Relaxed crystal structures

Li4Ni3V3Sb2O16 (Cm), relaxed in r2SCAN+U:
{"group": "Cm", "cell": {"a": 10.184, "b": 5.844, "c": 9.588, "beta": 90.41}, "sites": [["Li", "2a", 0, 0, 0], ["Li", "2a", 0.0032, 0, 0.5118], ["Li", "2a", 0.3349, 0, 0.4224], ["Li", "2a", 0.6646, 0, 0.9094], ["Ni", "2a", 0.8324, 0, 0.2258], ["Ni", "4b", 0.4165, 0.244, 0.7263], ["V", "2a", 0.1771, 0, 0.7384], ["V", "4b", 0.0924, 0.2537, 0.2313], ["Sb", "2a", 0.3448, 0, 1.0003], ["Sb", "2a", 0.671, 0, 0.5101], ["O", "2a", 0.0115, 0, 0.3199], ["O", "2a", 0.0151, 0, 0.8143], ["O", "2a", 0.1725, 0, 0.1192], ["O", "2a", 0.3148, 0, 0.621], ["O", "2a", 0.4856, 0, 0.8629], ["O", "2a", 0.521, 0, 0.3549], ["O", "2a", 0.6505, 0, 0.122], ["O", "2a", 0.8392, 0, 0.6013], ["O", "4b", 0.0869, 0.2496, 0.6071], ["O", "4b", 0.2358, 0.2721, 0.3559], ["O", "4b", 0.2555, 0.2208, 0.8691], ["O", "4b", 0.4258, 0.2512, 0.1126]]}

Li4Ni3Sn5O16 (P1), relaxed in r2SCAN+U:
{"group": "P1", "cell": {"a": 6.049, "b": 5.984, "c": 9.708, "alpha": 90.16, "beta": 89.43, "gamma": 60.4}, "sites": [["Li", "1a", 0, 0, 0], ["Li", "1a", -0.0014, 0.0263, 0.5098], ["Li", "1a", 0.3065, 0.3283, 0.6052], ["Li", "1a", 0.6506, 0.6592, 0.0933], ["Ni", "1a", 0.1486, 0.1653, 0.2804], ["Ni", "1a", 0.3201, 0.8313, 0.783], ["Ni", "1a", 0.805, 0.3344, 0.7834], ["Sn", "1a", 0.1448, 0.6574, 0.2833], ["Sn", "1a", 0.3138, 0.3233, 0.003], ["Sn", "1a", 0.6277, 0.663, 0.5116], ["Sn", "1a", 0.6393, 0.1637, 0.2835], ["Sn", "1a", 0.8163, 0.8226, 0.7829], ["O", "1a", -0.0102, 1.0059, 0.6934], ["O", "1a", 0.0149, 0.4785, 0.1507], ["O", "1a", 0.1639, 0.1394, 0.894], ["O", "1a", 0.1378, 0.6684, 0.9018], ["O", "1a", 0.2997, 0.8346, 0.4009], ["O", "1a", 0.3108, 0.331, 0.3972], ["O", "1a", 0.4644, 0.4822, 0.1528], ["O", "1a", 0.4721, 0.026, 0.1495], ["O", "1a", 0.5071, 0.9659, 0.6534], ["O", "1a", 0.4664, 0.5389, 0.6643], ["O", "1a", 0.637, 0.6538, 0.8841], ["O", "1a", 0.6678, 0.1656, 0.8988], ["O", "1a", 0.8055, 0.3258, 0.403], ["O", "1a", 0.8146, 0.8318, 0.4056], ["O", "1a", 0.9358, 0.4937, 0.6596], ["O", "1a", 0.9783, 0.996, 0.184]]}

Li5Ni2CoMn2O10 (P1), relaxed in r2SCAN+U:
{"group": "P1", "cell": {"a": 5, "b": 5.772, "c": 6.457, "alpha": 103.55, "beta": 97.5, "gamma": 106.75}, "sites": [["Li", "1a", 0, 0, 0], ["Li", "1a", 0.1828, 0.4033, 0.3972], ["Li", "1a", 0.3884, 0.8018, 0.8059], ["Li", "1a", 0.5867, 0.2023, 0.1961], ["Li", "1a", 0.7885, 0.5992, 0.5948], ["Ni", "1a", 0.1883, 0.9016, 0.3994], ["Ni", "1a", 0.9882, 0.5018, -0.0009], ["Co", "1a", 0.3883, 0.3014, 0.7997], ["Mn", "1a", 0.5872, 0.699, 0.1962], ["Mn", "1a", 0.7892, 0.1044, 0.6018], ["O", "1a", 0.0841, 0.9793, 0.7003], ["O", "1a", 0.0866, 0.4225, 0.6944], ["O", "1a", 0.3067, 0.8409, 0.1071], ["O", "1a", 0.3096, 0.3685, 0.0919], ["O", "1a", 0.5025, 0.2463, 0.5244], ["O", "1a", 0.5124, 0.7675, 0.4886], ["O", "1a", 0.6674, 0.6376, 0.9121], ["O", "1a", 0.6771, 0.1532, 0.873], ["O", "1a", 0.8656, 0.0375, 0.309], ["O", "1a", 0.8695, 0.5632, 0.291]]}
